Relaxed point defects in CaZn2As2 (P-3m1)

Each is one defect in a periodic cell, named by the atoms that it adds and removes. Nearby atoms may have rearranged, and its site needn't be the most stable one. Unless it was free, the lattice is the bulk crystal's, which may come from another functional.

One Ca vacancy (As24Ca11Zn24), relaxed in r2SCAN+rVV10:
59
Lattice="8.2583 0 -6.9525 -4.1292 7.1519 -6.9525 4.1292 7.1519 6.9525" pbc="T T T"
Zn 2.055 5.954 -9.561
Zn 6.204 5.954 -9.561
Zn 4.129 9.548 -9.561
As 4.131 4.765 -8.764
As 2.062 8.344 -8.764
As 6.195 8.347 -8.764
Ca 6.217 3.55 -6.959
Ca 2.065 3.576 -6.952
Ca -0.034 7.145 -6.959
Ca 4.129 7.152 -6.965
Ca 6.205 10.761 -6.959
As 4.14 2.39 -5.167
As 8.261 2.368 -5.163
As -2.08 5.965 -5.163
As -0.001 9.523 -5.167
As 8.248 9.543 -5.167
As 6.206 13.123 -5.163
As 2.058 5.954 -5.143
As 6.202 5.957 -5.143
As 4.128 9.545 -5.143
Zn 6.226 1.178 -4.433
Zn 8.274 4.725 -4.373
Zn -0.045 4.776 -4.373
Zn 4.133 4.765 -4.387
Zn -2.093 8.323 -4.433
Zn 2.06 8.342 -4.387
Zn 6.194 8.349 -4.387
Zn 4.158 11.955 -4.373
Zn 8.254 11.955 -4.433
Zn 4.1 2.349 -2.579
Zn 2.064 5.955 -2.566
Zn 6.199 5.962 -2.566
Zn 4.125 9.539 -2.566
Zn 8.303 9.528 -2.579
Zn -0.016 9.579 -2.579
Zn 0.004 2.349 -2.52
Zn 10.351 5.981 -2.52
Zn 2.032 13.126 -2.52
As 2.052 1.181 -1.79
As 0.01 4.761 -1.786
As 4.131 4.759 -1.809
As 8.259 4.78 -1.786
As 2.056 8.347 -1.809
As 6.201 8.35 -1.809
As 10.339 8.338 -1.79
As -0.003 11.936 -1.79
As 4.118 11.914 -1.786
Ca 2.054 3.543 0.006
Ca 6.194 3.576 0
Ca 0 7.152 0
Ca 4.129 7.152 0.013
Ca 8.293 7.159 0.006
Ca 2.041 10.754 0.006
As 2.063 5.957 1.811
As 6.197 5.96 1.811
As 4.128 9.538 1.811
Zn 4.129 4.756 2.609
Zn 2.054 8.349 2.609
Zn 6.204 8.35 2.609
